Relaxed structures: Fm-3m Ag(100) on F-43m HfPdSn(110)

10 cells of Ag(100) on 3 of HfPdSn(110), with [01-3] along [001]; the film is strained by +3.5% and −2.4% in the plane and −0.5% along its normal. The learned potential PET-MAD placed the film on the substrate, for up to three pairs of terminations. DFT then relaxed up to 6 Å on each side of the interface, with the rest of the substrate held and the rest of the film rigid, and the same atoms of each slab alone.

The interface (Ag60Hf30Pd30Sn30), relaxed in r2SCAN+rVV10:
150
Lattice="0 6.301 0 -13.3665 0 0 0 0 46.08" pbc="T T F"
Sn -11.137 6.199 6.677
Sn -6.681 6.199 6.677
Sn -2.226 6.199 6.677
Pd -8.91 1.553 6.957
Pd -4.455 1.553 6.957
Pd 0.001 1.553 6.957
Hf -11.135 3.116 6.989
Hf -6.679 3.116 6.989
Hf -2.224 3.116 6.989
Hf -13.364 0.003 9.058
Hf -8.909 0.003 9.058
Hf -4.453 0.003 9.058
Sn -8.911 3.163 9.109
Sn -4.456 3.163 9.109
Sn 0 3.163 9.109
Pd -11.139 4.73 9.133
Pd -6.684 4.73 9.133
Pd -2.228 4.73 9.133
Sn -11.139 0 11.335
Sn -6.683 0 11.335
Sn -2.228 0 11.335
Pd -8.911 1.575 11.335
Pd -4.456 1.575 11.335
Pd 0 1.575 11.335
Hf -11.139 3.151 11.335
Hf -6.683 3.151 11.335
Hf -2.228 3.151 11.335
Hf -8.911 0 13.563
Hf -4.456 0 13.563
Hf 0 0 13.563
Sn -8.911 3.151 13.563
Sn -4.456 3.151 13.563
Sn 0 3.151 13.563
Pd -11.139 4.726 13.563
Pd -6.683 4.726 13.563
Pd -2.228 4.726 13.563
Sn -11.139 0 15.791
Sn -6.683 0 15.791
Sn -2.228 0 15.791
Pd -8.911 1.575 15.791
Pd -4.456 1.575 15.791
Pd 0 1.575 15.791
Hf -11.139 3.151 15.791
Hf -6.683 3.151 15.791
Hf -2.228 3.151 15.791
Hf -8.911 0 18.019
Hf -4.456 0 18.019
Hf 0 0 18.019
Sn -8.911 3.151 18.019
Sn -4.456 3.151 18.019
Sn 0 3.151 18.019
Pd -11.139 4.726 18.019
Pd -6.683 4.726 18.019
Pd -2.228 4.726 18.019
Sn -11.139 0 20.246
Sn -6.683 0 20.246
Sn -2.228 0 20.246
Pd -8.911 1.575 20.246
Pd -4.456 1.575 20.246
Pd 0 1.575 20.246
Hf -11.139 3.151 20.246
Hf -6.683 3.151 20.246
Hf -2.228 3.151 20.246
Hf -4.461 0.003 22.478
Sn -8.906 3.144 22.488
Sn -13.364 3.159 22.464
Sn -4.458 3.153 22.478
Pd -11.127 4.72 22.484
Pd -6.687 4.727 22.483
Pd -2.23 4.727 22.47
Hf -13.363 6.288 22.459
Hf -8.904 6.297 22.485
Pd -13.353 1.55 24.633
Sn -6.662 0.02 24.699
Sn -2.248 0.026 24.676
Pd -8.911 1.554 24.724
Pd -4.454 1.587 24.697
Hf -11.123 3.151 24.745
Hf -6.696 3.166 24.739
Hf -2.221 3.183 24.726
Sn -11.125 6.288 24.705
Hf -0.012 6.256 26.802
Sn -0.028 3.063 26.876
Sn -4.437 3.226 26.89
Pd -11.173 4.72 26.95
Pd -6.678 4.78 26.87
Pd -2.195 4.846 26.921
Hf -8.906 6.205 26.902
Hf -4.431 0.074 26.977
Sn -8.908 3.045 27.051
Ag -1.852 0.865 28.929
Ag -11.425 2.445 28.941
Ag -8.771 1.223 29.339
Ag -4.567 2.114 29.323
Ag -7.172 3.533 29.299
Ag -0.796 3.716 29.342
Ag -6.218 6.175 29.255
Ag -3.481 4.849 29.364
Ag -9.854 4.879 29.387
Ag -12.405 6.094 29.353
Ag -13.349 1.71 31.19
Ag -2.637 2.896 31.305
Ag -11.974 4.167 31.299
Ag -5.329 4.202 31.339
Ag -1.335 5.532 31.297
Ag -3.999 0.407 31.372
Ag -10.637 0.515 31.352
Ag -6.644 1.704 31.369
Ag -9.311 3.001 31.39
Ag -7.98 5.5 31.36
Ag -1.95 1.062 33.347
Ag -0.639 3.594 33.307
Ag -3.293 4.838 33.34
Ag -12.672 6.121 33.291
Ag -8.656 1.076 33.37
Ag -11.361 2.338 33.352
Ag -4.632 2.329 33.36
Ag -7.32 3.603 33.367
Ag -10.027 4.87 33.357
Ag -5.986 6.104 33.37
Ag -10.664 0.442 35.367
Ag -3.981 0.442 35.367
Ag -13.337 1.702 35.367
Ag -6.654 1.702 35.367
Ag -9.327 2.962 35.367
Ag -2.644 2.962 35.367
Ag -12 4.223 35.367
Ag -5.317 4.223 35.367
Ag -7.99 5.483 35.367
Ag -1.307 5.483 35.367
Ag -8.664 1.069 37.403
Ag -1.98 1.069 37.403
Ag -11.337 2.329 37.403
Ag -4.654 2.329 37.403
Ag -7.327 3.589 37.403
Ag -0.644 3.589 37.403
Ag -10 4.849 37.403
Ag -3.317 4.849 37.403
Ag -12.674 6.11 37.403
Ag -5.99 6.11 37.403
Ag -10.669 0.441 39.397
Ag -3.986 0.441 39.397
Ag -13.342 1.701 39.397
Ag -6.659 1.701 39.397
Ag -9.332 2.961 39.397
Ag -2.649 2.961 39.397
Ag -12.005 4.221 39.397
Ag -5.322 4.221 39.397
Ag -7.995 5.481 39.397
Ag -1.312 5.481 39.397

The strained slab of Fm-3m Ag(100) alone (Ag60), relaxed in r2SCAN+rVV10:
60
Lattice="0 6.301 0 -13.3665 0 0 0 0 24" pbc="T T F"
Ag -8.652 1.068 6.954
Ag -1.968 1.068 6.954
Ag -11.325 2.328 6.954
Ag -4.642 2.328 6.954
Ag -7.315 3.588 6.954
Ag -0.632 3.588 6.954
Ag -9.988 4.848 6.954
Ag -3.305 4.848 6.954
Ag -12.662 6.108 6.954
Ag -5.978 6.108 6.954
Ag -10.656 0.436 8.949
Ag -3.973 0.436 8.949
Ag -13.329 1.696 8.949
Ag -6.646 1.696 8.949
Ag -9.319 2.956 8.949
Ag -2.636 2.956 8.949
Ag -11.993 4.216 8.949
Ag -5.309 4.216 8.949
Ag -7.983 5.477 8.949
Ag -1.3 5.477 8.949
Ag -8.65 1.065 10.985
Ag -1.967 1.065 10.985
Ag -11.323 2.326 10.985
Ag -4.64 2.326 10.985
Ag -7.313 3.586 10.985
Ag -0.63 3.586 10.985
Ag -9.987 4.846 10.985
Ag -3.303 4.846 10.985
Ag -12.66 6.106 10.985
Ag -5.977 6.106 10.985
Ag -10.654 0.436 13.015
Ag -3.97 0.436 13.015
Ag -13.327 1.696 13.015
Ag -6.644 1.696 13.015
Ag -9.317 2.956 13.015
Ag -2.634 2.956 13.015
Ag -11.99 4.216 13.015
Ag -5.307 4.216 13.015
Ag -7.98 5.476 13.015
Ag -1.297 5.476 13.015
Ag -8.653 1.062 15.052
Ag -1.97 1.062 15.052
Ag -11.326 2.323 15.052
Ag -4.643 2.323 15.052
Ag -7.317 3.583 15.052
Ag -0.633 3.583 15.052
Ag -9.99 4.843 15.052
Ag -3.307 4.843 15.052
Ag -12.663 6.103 15.052
Ag -5.98 6.103 15.052
Ag -10.659 0.434 17.046
Ag -3.975 0.434 17.046
Ag -13.332 1.694 17.046
Ag -6.649 1.694 17.046
Ag -9.322 2.954 17.046
Ag -2.639 2.954 17.046
Ag -11.995 4.215 17.046
Ag -5.312 4.215 17.046
Ag -7.985 5.475 17.046
Ag -1.302 5.475 17.046
